Crystal record: LaRhAl4Si2 (P4/mmm)

This crystal was derived from SrRhAl4Si2 (P4/mmm; itself a constructed crystal) by replacing Sr by La.

The geometry is from r2SCAN (our DFT code, 500 eV cutoff) under symmetry constraints. Values from the hybrid HSE06 (our DFT code) and PBEsol (our DFT code) follow a separate relaxation.

Computing times, on virtual CPUs of a shared AMD EPYC server
Method | k-points | One run
r2SCAN (our DFT code) | 9×9×4 | 39 s on 1 CPU
PBEsol (our DFT code) | 9×9×4 | 21 s on 1 CPU
mBEEF (VASP) | 9×9×4 | not given
MS2 (VASP) | 9×9×4 | not given
HSE12s (our DFT code) | 7×7×3 | 46 s on 2 CPUs
HSE06 (our DFT code) | 7×7×3 | 39 s on 2 CPUs
PBEsol+DMFT (w2dynamics) | 8×8×4 | not given
One run is the wall time to compute the 8-atom cell from scratch, at fixed geometry with those k-points, plus any analysis of its bands, orbitals and charges, which differs between methods. DMFT's k-points and times are for primitive cells, which can have fewer atoms, and one run covers its bands and all the iterations of its loop.

The resistivity is only the part that phonons cause in a perfect, ordered crystal, by the Boltzmann equation with harmonic phonons and no thermal expansion. In tests, half of 74 compounds measured 1.1 to 2 times r2SCAN's value, or 1.2 to 2.1 times PBEsol's, in part from their defects. A quarter measured more, carbides often several times as much, and a few about a third less than was computed. The mean over directions is the inverse of the mean conductivity, and is near a polycrystal's value. HSE06 tends to make a metal's bands too wide and its moments too large, so a GGA is often nearer to measurement.

Property | Method and value
Formation energy (eV/atom) | r2SCAN gives −0.687, HSE06 gives −0.746, PBEsol gives −0.657
Volume per atom (Å³) | r2SCAN gives 18.14, HSE06 gives 18.03, PBEsol gives 17.85
Resistivity from phonons at 300 K (mean over directions), in μΩ cm | r2SCAN gives 34.3, PBEsol gives 34.1
Bulk modulus (GPa) | PBEsol gives 107

It has no band gap in r2SCAN. It has none in HSE12s or HSE06 either. Dynamical mean-field theory (PBEsol+DMFT in w2dynamics; U = 4.5 eV and J = 0.67 eV on Rh d; no 4f states) describes the paramagnet at 600 K. Such results depend on U and J. The paramagnet is a Fermi liquid. It has a mass enhancement of 1.0 and no large unscreened d moment.

At 0 K, r2SCAN finds no imaginary vibration in a supercell of 144 atoms, though the machine-learned potential PET-OMat-S finds it unstable, with imaginary vibration in a supercell of 32 atoms (down to 30i cm⁻¹).

The crystal is tetragonal (P4/mmm). Its primitive cell in fractional coordinates:
a, b, c = 4.254, 4.254, 8.017 Å; α, β, γ = 90°, 90°, 90°
Al 0 0.5 0.3335
Al 0 0.5 0.6665
Al 0.5 0 0.3335
Al 0.5 0 0.6665
Si 0.5 0.5 0.1441
Si 0.5 0.5 0.8559
La 0 0 0
Rh 0 0 0.5